Relaxed structures from a DFT study of SiCl2 adsorbed on a free monolayer of MoS2

They can include metastable forms and reference structures, such as a clean host or a free molecule. Learned potentials proposed many of the starting structures, and made any amorphous part.

A slab (Cl2Mo16S32Si), relaxed in r2SCAN+rVV10 with the first atom held:
51
Lattice="12.6927 0 0 -6.3464 10.9922 0 0 0 24" pbc="T T F"
S 1.587 0.916 5
S 4.753 0.916 4.993
S 7.93 0.917 4.992
S 11.106 0.917 4.996
S -0.001 3.666 5
S 3.169 3.662 5.017
S 6.34 3.666 4.999
S 9.515 3.664 4.995
S -1.593 6.409 4.992
S 1.583 6.407 4.994
S 4.758 6.406 5
S 7.927 6.41 4.996
S -3.18 9.158 4.992
S -0.003 9.159 4.986
S 3.172 9.158 4.992
S 6.344 9.157 4.996
Mo 6.343 1.83 6.547
Mo 9.517 1.832 6.549
Mo -3.178 7.326 6.549
Mo -0.006 7.329 6.543
Mo 3.168 7.327 6.548
Mo -1.589 10.072 6.543
Mo 1.583 10.075 6.545
Mo 4.757 10.075 6.55
Mo -0.001 1.832 6.553
Mo 3.171 1.819 6.562
Mo -1.591 4.579 6.551
Mo 1.574 4.586 6.562
Mo 4.763 4.582 6.564
Mo 7.929 4.579 6.552
Mo 6.343 7.326 6.553
Mo -4.763 10.074 6.551
S 1.577 0.907 8.114
S 4.768 0.9 8.103
S 7.93 0.913 8.103
S 11.102 0.915 8.106
S -0.013 3.662 8.114
S 3.171 3.663 8.108
S 6.349 3.658 8.113
S 9.516 3.662 8.107
S -1.59 6.414 8.104
S 1.576 6.428 8.103
S 4.755 6.418 8.114
S 7.932 6.412 8.108
S -3.174 9.157 8.104
S -0.004 9.159 8.1
S 3.168 9.16 8.103
S 6.342 9.159 8.107
Si 3.737 3.967 10.684
Cl 3.433 1.95 11.194
Cl 1.865 4.774 11.198

A slab (Cl2Mo16S32Si), relaxed in r2SCAN+rVV10 with the first atom held:
51
Lattice="12.6927 0 0 -6.3464 10.9922 0 0 0 24" pbc="T T F"
S 1.587 0.916 5
S 4.757 0.916 4.977
S 7.933 0.913 4.97
S 11.11 0.916 4.977
S -0.001 3.658 4.984
S 3.174 3.658 4.984
S 6.346 3.665 4.976
S 9.52 3.665 4.976
S -1.588 6.41 4.979
S 1.587 6.406 4.98
S 4.761 6.41 4.979
S 7.933 6.412 4.979
S -3.177 9.159 4.982
S -0.001 9.156 4.976
S 3.175 9.156 4.976
S 6.351 9.159 4.982
Mo -0.011 1.834 6.546
Mo 3.184 1.834 6.546
Mo 6.35 1.83 6.527
Mo 9.516 1.83 6.527
Mo -1.587 4.579 6.536
Mo 1.587 4.575 6.538
Mo 4.761 4.579 6.536
Mo 7.933 4.579 6.532
Mo -3.174 7.326 6.536
Mo 0 7.325 6.533
Mo 3.174 7.325 6.533
Mo 6.347 7.326 6.536
Mo -4.76 10.067 6.546
Mo -1.586 10.075 6.531
Mo 1.587 10.074 6.529
Mo 4.759 10.075 6.531
S 1.587 0.911 8.091
S 4.779 0.911 8.087
S 7.933 0.914 8.084
S 11.087 0.911 8.087
S -0.004 3.67 8.098
S 3.177 3.67 8.098
S 6.349 3.66 8.088
S 9.517 3.66 8.088
S -1.586 6.41 8.091
S 1.587 6.41 8.09
S 4.76 6.411 8.091
S 7.933 6.407 8.092
S -3.166 9.156 8.097
S 0.002 9.159 8.087
S 3.172 9.159 8.086
S 6.34 9.156 8.096
Si 1.585 0.241 10.661
Cl -0.032 1.478 11.186
Cl 3.201 1.477 11.191

A slab (Cl2Mo16S32Si), relaxed in r2SCAN+rVV10 with the first atom held:
51
Lattice="12.6927 0 0 -6.3464 10.9922 0 0 0 24" pbc="T T F"
S 1.587 0.916 5
S 4.752 0.917 4.983
S 7.929 0.915 4.971
S 11.107 0.918 4.975
S -0.002 3.661 4.975
S 3.17 3.658 4.975
S 6.345 3.662 4.965
S 9.52 3.665 4.967
S -1.586 6.413 4.969
S 1.584 6.412 4.973
S 4.757 6.416 4.965
S 7.932 6.413 4.965
S -3.176 9.166 4.979
S -0.006 9.164 4.978
S 3.173 9.164 4.975
S 6.35 9.167 4.977
Mo -0.013 1.839 6.539
Mo 3.181 1.838 6.548
Mo 6.346 1.834 6.527
Mo 9.515 1.833 6.524
Mo -1.589 4.582 6.526
Mo 1.584 4.58 6.529
Mo 4.761 4.583 6.519
Mo 7.932 4.581 6.52
Mo -3.174 7.326 6.522
Mo -0.002 7.329 6.529
Mo 3.172 7.329 6.526
Mo 6.346 7.327 6.521
Mo -4.759 10.067 6.547
Mo -1.59 10.078 6.539
Mo 1.585 10.078 6.53
Mo 4.76 10.079 6.533
S 1.586 0.917 8.089
S 4.771 0.919 8.098
S 7.931 0.92 8.083
S 11.088 0.919 8.088
S -0.007 3.675 8.091
S 3.181 3.685 8.082
S 6.347 3.669 8.079
S 9.515 3.666 8.079
S -1.59 6.411 8.082
S 1.586 6.414 8.084
S 4.761 6.412 8.078
S 7.931 6.409 8.078
S -3.168 9.143 8.092
S 6.338 9.146 8.088
S 0.002 9.159 8.089
S 3.172 9.16 8.085
Si 2.139 0.446 10.608
Cl 0.159 0.006 11.16
Cl 2.275 2.457 11.194
